Relaxed crystal structures

Co2NiGa (I4/mmm), relaxed in r2SCAN:
{"group": "I4/mmm", "cell": {"a": 3.472, "c": 7.596}, "sites": [["Ga", "2a", 0, 0, 0], ["Ni", "2b", 0, 0, 0.5], ["Co", "4d", 0, 0.5, 0.25]]}

Pd2CoGa (I4/mmm), relaxed in r2SCAN:
{"group": "I4/mmm", "cell": {"a": 3.909, "c": 7.195}, "sites": [["Ga", "2a", 0, 0, 0], ["Co", "2b", 0, 0, 0.5], ["Pd", "4d", 0, 0.5, 0.25]]}

Co2Pt4Ga (C2/m), relaxed in r2SCAN:
{"group": "C2/m", "cell": {"a": 8.475, "b": 3.917, "c": 6.054, "beta": 100.91}, "sites": [["Ga", "2a", 0, 0, 0], ["Pt", "4i", 0.7011, 0, 0.1314], ["Co", "4i", 0.4185, 0, 0.3076], ["Pt", "4i", 0.1354, 0, 0.4153]]}

Co2Rh4ZnGa (R-3m), relaxed in r2SCAN:
{"group": "R-3m", "cell": {"a": 4.196, "c": 20.57}, "sites": [["Ga", "3a", 0, 0, 0], ["Zn", "3b", 0, 0, 0.5], ["Rh", "6c", 0, 0, 0.1234], ["Co", "6c", 0, 0, 0.2467], ["Rh", "6c", 0, 0, 0.3735]]}

Co2Rh4ZnGa (R-3m), relaxed in PBE:
{"group": "R-3m", "cell": {"a": 4.234, "c": 20.757}, "sites": [["Ga", "3a", 0, 0, 0], ["Zn", "3b", 0, 0, 0.5], ["Rh", "6c", 0, 0, 0.1232], ["Co", "6c", 0, 0, 0.2464], ["Rh", "6c", 0, 0, 0.3732]]}

Co2Rh4GaAl (R-3m), relaxed in r2SCAN:
{"group": "R-3m", "cell": {"a": 4.195, "c": 20.552}, "sites": [["Ga", "3a", 0, 0, 0], ["Al", "3b", 0, 0, 0.5], ["Rh", "6c", 0, 0, 0.1251], ["Co", "6c", 0, 0, 0.2491], ["Rh", "6c", 0, 0, 0.3752]]}

Co3Rh4Ga (Im-3m), relaxed in r2SCAN:
{"group": "Im-3m", "cell": {"a": 5.948}, "sites": [["Ga", "2a", 0, 0, 0], ["Co", "6b", 0, 0.5, 0.5], ["Rh", "8c", 0.25, 0.25, 0.25]]}

Co2Rh4GaGe (R-3m), relaxed in PBE:
{"group": "R-3m", "cell": {"a": 4.236, "c": 20.771}, "sites": [["Ga", "3a", 0, 0, 0], ["Ge", "3b", 0, 0, 0.5], ["Rh", "6c", 0, 0, 0.1271], ["Co", "6c", 0, 0, 0.2526], ["Rh", "6c", 0, 0, 0.3771]]}

Co2Rh4GaGe (R-3m), relaxed in r2SCAN:
{"group": "R-3m", "cell": {"a": 4.203, "c": 20.597}, "sites": [["Ga", "3a", 0, 0, 0], ["Ge", "3b", 0, 0, 0.5], ["Rh", "6c", 0, 0, 0.1266], ["Co", "6c", 0, 0, 0.2521], ["Rh", "6c", 0, 0, 0.3767]]}

Co3Rh4Ga (Im-3m), relaxed in PBE:
{"group": "Im-3m", "cell": {"a": 5.964}, "sites": [["Ga", "2a", 0, 0, 0], ["Co", "6b", 0, 0.5, 0.5], ["Rh", "8c", 0.25, 0.25, 0.25]]}
